Relaxed structures: Fm-3m ScSe(100) on Pnnm CaCl2(110)

5 cells of ScSe(100) on 2 of CaCl2(110), with [031] along [001]; the film is strained by +4.0% and −3.9% in the plane and +0.3% along its normal. The learned potential PET-MAD placed the film on the substrate, for up to three pairs of terminations. DFT then relaxed up to 6 Å on each side of the interface, with the rest of the substrate held and the rest of the film rigid, and the same atoms of each slab alone.

The interface (20 Ca, 40 Cl, 25 Sc and 25 Se atoms), relaxed in r2SCAN+rVV10:
110
Lattice="8.2848 0 0 0 8.9644 0 0 0 48" pbc="T T F"
Cl 4.141 4.214 6.894
Cl 8.283 4.214 6.894
Cl 2.07 0.99 8.032
Cl 6.213 0.99 8.032
Ca 2.069 3.805 8.51
Ca 6.212 3.805 8.51
Ca 4.14 8.3 8.692
Ca 8.283 8.3 8.692
Cl 2.072 6.577 8.986
Cl 6.214 6.577 8.986
Cl 4.141 3.454 10.363
Cl 8.284 3.454 10.363
Cl 0 8.745 11.316
Cl 4.142 8.745 11.316
Cl 2.071 5.679 12.787
Cl 6.214 5.679 12.787
Ca 0 3.914 13.066
Ca 4.142 3.914 13.066
Ca 2.071 8.396 13.066
Ca 6.214 8.396 13.066
Cl 2.071 2.15 13.346
Cl 6.214 2.15 13.346
Cl 0 8.192 14.841
Cl 4.142 8.192 14.841
Cl 0 4.308 15.769
Cl 4.142 4.308 15.769
Cl 2.071 1.386 17.265
Cl 6.214 1.386 17.265
Ca 2.071 4.104 17.544
Ca 6.214 4.104 17.544
Ca 0 8.586 17.544
Ca 4.142 8.586 17.544
Cl 2.071 6.821 17.824
Cl 6.214 6.821 17.824
Cl 0 3.899 19.319
Cl 4.142 3.899 19.319
Cl 0 0.015 20.247
Cl 4.142 0.015 20.247
Cl 2.071 6.058 21.743
Cl 6.214 6.058 21.743
Ca 0 4.293 22.023
Ca 4.142 4.293 22.023
Ca 2.071 8.775 22.023
Ca 6.214 8.775 22.023
Cl 2.071 2.528 22.302
Cl 6.214 2.528 22.302
Cl 4.21 8.385 23.829
Cl 8.217 8.812 23.888
Cl 4.419 4.629 24.64
Cl 8.008 4.559 24.66
Ca 2.071 4.189 25.883
Cl 2.467 1.422 26.048
Cl 1.739 7.016 26.352
Ca 4.133 8.199 26.637
Ca 0.076 0.232 26.709
Ca 6.216 4.207 26.77
Cl 5.784 1.425 27.038
Cl 6.648 6.943 27.174
Cl 0.293 3.196 27.645
Cl 3.815 4.917 27.74
Se 7.89 0.455 29.845
Se 4.49 7.713 29.859
Se 2.903 2.222 29.974
Se 6.199 4.08 29.982
Se 1.192 5.899 29.985
Sc 5.424 1.421 30.229
Sc 6.963 6.754 30.209
Sc 0.44 3.218 30.27
Sc 3.657 4.909 30.292
Sc 2.042 8.536 30.339
Sc 7.838 0.475 32.644
Sc 2.884 2.289 32.717
Sc 6.195 4.069 32.728
Sc 1.207 5.834 32.724
Sc 4.545 7.661 32.665
Se 5.365 1.381 32.862
Se 0.389 3.155 32.893
Se 3.708 4.974 32.906
Se 7.017 6.753 32.855
Se 2.046 8.547 32.898
Se 7.847 0.484 35.558
Sc 5.362 1.38 35.558
Se 2.876 2.277 35.558
Sc 0.391 3.173 35.558
Se 6.19 4.07 35.558
Sc 3.705 4.966 35.558
Se 1.219 5.863 35.558
Sc 7.019 6.759 35.558
Se 4.533 7.655 35.558
Sc 2.048 8.552 35.558
Se 5.36 1.371 38.206
Se 0.389 3.164 38.206
Se 3.703 4.957 38.206
Se 7.017 6.75 38.206
Se 2.046 8.542 38.206
Sc 7.848 0.474 38.362
Sc 2.877 2.267 38.362
Sc 6.191 4.06 38.362
Sc 1.22 5.853 38.362
Sc 4.534 7.646 38.362
Sc 5.362 1.375 40.772
Sc 0.391 3.168 40.772
Sc 3.705 4.961 40.772
Sc 7.019 6.754 40.772
Sc 2.048 8.547 40.772
Se 7.847 0.478 41.144
Se 2.876 2.271 41.144
Se 6.19 4.064 41.144
Se 1.219 5.856 41.144
Se 4.533 7.649 41.144

The strained slab of Fm-3m ScSe(100) alone (25 Sc and 25 Se atoms), relaxed in r2SCAN+rVV10:
50
Lattice="8.2848 0 0 0 8.9644 0 0 0 25.6" pbc="T T F"
Se 7.846 0.473 7.096
Se 2.876 2.266 7.097
Se 6.189 4.059 7.098
Se 1.218 5.851 7.098
Se 4.532 7.644 7.097
Sc 5.36 1.368 7.577
Sc 0.39 3.161 7.577
Sc 3.704 4.955 7.577
Sc 7.018 6.749 7.577
Sc 2.047 8.542 7.577
Sc 7.846 0.473 9.88
Sc 2.875 2.265 9.88
Sc 6.189 4.06 9.881
Sc 1.218 5.853 9.881
Sc 4.533 7.647 9.88
Se 5.361 1.371 10.155
Se 0.39 3.164 10.155
Se 3.704 4.956 10.155
Se 7.017 6.749 10.155
Se 2.047 8.542 10.155
Se 7.846 0.48 12.808
Sc 5.361 1.376 12.808
Se 2.876 2.272 12.808
Sc 0.39 3.169 12.808
Se 6.189 4.065 12.808
Sc 3.704 4.962 12.808
Se 1.218 5.858 12.808
Sc 7.018 6.755 12.808
Se 4.532 7.651 12.808
Sc 2.047 8.548 12.808
Se 5.359 1.367 15.457
Se 0.388 3.159 15.457
Se 3.702 4.952 15.457
Se 7.016 6.745 15.457
Se 2.045 8.538 15.457
Sc 7.847 0.47 15.613
Sc 2.876 2.263 15.613
Sc 6.19 4.056 15.613
Sc 1.219 5.849 15.613
Sc 4.533 7.641 15.613
Sc 5.361 1.371 18.023
Sc 0.39 3.164 18.023
Sc 3.704 4.957 18.023
Sc 7.018 6.75 18.023
Sc 2.047 8.542 18.023
Se 7.846 0.473 18.395
Se 2.875 2.266 18.395
Se 6.189 4.059 18.395
Se 1.218 5.852 18.395
Se 4.532 7.645 18.395
